Relaxed structures: CsTiO6I

In CsTiO6I, a fraction x of the Cs atoms was replaced by K. Every composition used one cell of 18 atoms with 2 of these sites, and the atoms and the lattice relaxed.

CsTiO6I (C2), relaxed in r2SCAN (VASP):
{"group": "C2", "cell": {"a": 5.188, "b": 8.985, "c": 6.761, "beta": 90.01}, "sites": [["Cs", "2a", 0, 0, 0], ["I", "2b", 0, 0.6667, 0.5], ["O", "4c", 0.1103, 0.5066, 0.341], ["O", "4c", 0.185, 0.8019, 0.341], ["O", "4c", 0.2046, 0.1915, 0.341], ["Ti", "2b", 0, 0.3333, 0.5]]}

CsTiO6I (started in C2), relaxed in PBEsol (VASP):
{"group": "P312", "cell": {"a": 5.195, "c": 6.677}, "sites": [["Cs", "1a", 0, 0, 0], ["I", "1f", "2/3", "1/3", 0.5], ["O", "6l", 0.3959, 0.0102, 0.6626], ["Ti", "1d", "1/3", "2/3", 0.5]]}

CsKTi2O12I2 (C2), relaxed in PBEsol (VASP):
{"group": "C2", "cell": {"a": 13.718, "b": 8.989, "c": 5.187, "beta": 111.76}, "sites": [["Cs", "2b", 0, 0.5002, 0.5], ["I", "4c", 0.2467, 0.8335, 0.7521], ["K", "2a", 0, 0.9967, 0], ["O", "4c", 0.1624, 0.9966, 0.7796], ["O", "4c", 0.1629, 0.6991, 0.8606], ["O", "4c", 0.1631, 0.8076, 0.3708], ["O", "4c", 0.1668, 0.3083, 0.8674], ["O", "4c", 0.167, 0.1962, 0.3474], ["O", "4c", 0.1677, 0.4935, 0.2755], ["Ti", "4c", 0.2479, 0.1668, 0.7431]]}

KTiO6I (P312), relaxed in r2SCAN (VASP):
{"group": "P312", "cell": {"a": 5.173, "c": 5.911}, "sites": [["I", "1f", "2/3", "1/3", 0.5], ["K", "1a", 0, 0, 0], ["O", "6l", 0.3927, 0.0132, 0.6807], ["Ti", "1d", "1/3", "2/3", 0.5]]}

KTiO6I (started in P312), relaxed in PBEsol (VASP):
{"group": "C2", "cell": {"a": 5.178, "b": 8.967, "c": 5.918, "beta": 90.01}, "sites": [["I", "2b", 0, 0.3333, 0.5], ["K", "2a", 0, 0.0001, 0], ["O", "4c", 0.1132, 0.4948, 0.6823], ["O", "4c", 0.1857, 0.196, 0.6823], ["O", "4c", 0.2012, 0.8092, 0.6823], ["Ti", "2b", 0, 0.6667, 0.5]]}
